Relaxed structures: WTeSe on ZrSSe

In the stack, the two sheets are strained by up to about 3% to share a cell.

The stack (S7Se16Te9W9Zr7), relaxed in r2SCAN+rVV10:
48
Lattice="10.0737 0 0 -5.0369 8.7241 0 0 0 23.9577" pbc="T T F"
S 4.315 0.832 7.032
S 0.72 2.077 7.031
S 7.196 3.321 7.032
S 3.598 4.571 7.032
S -0.001 5.815 7.032
S -3.599 7.062 7.032
S 2.879 8.31 7.032
Zr 0 0 8.388
Zr 6.474 1.246 8.387
Zr 2.877 2.494 8.387
Zr -0.72 3.738 8.387
Zr 5.758 4.984 8.386
Zr 2.16 6.231 8.386
Zr -1.439 7.478 8.386
Se 2.159 0.419 9.978
Se 8.635 1.661 9.981
Se 5.039 2.909 9.981
Se 1.435 4.149 9.975
Se -2.164 5.404 9.973
Se 4.317 6.645 9.979
Se 0.724 7.892 9.966
Se 0.312 2.109 13.455
Se 3.666 2.108 13.457
Se 7.023 2.11 13.457
Se -1.364 5.015 13.466
Se 1.993 5.022 13.464
Se 5.348 5.016 13.456
Se -3.048 7.919 13.461
Se 0.307 7.925 13.472
Se 3.666 7.928 13.458
W 0.31 0.17 15.096
W 3.665 0.171 15.1
W 7.026 0.172 15.099
W -1.368 3.076 15.097
W 1.99 3.079 15.097
W 5.346 3.078 15.097
W -3.048 5.984 15.099
W 0.312 5.985 15.103
W 3.671 5.988 15.098
Te 0.31 2.108 16.983
Te 3.668 2.109 16.984
Te 7.026 2.109 16.984
Te -1.369 5.016 16.985
Te 1.99 5.016 16.985
Te 5.347 5.016 16.984
Te -3.049 7.924 16.984
Te 0.31 7.925 16.986
Te 3.668 7.925 16.984
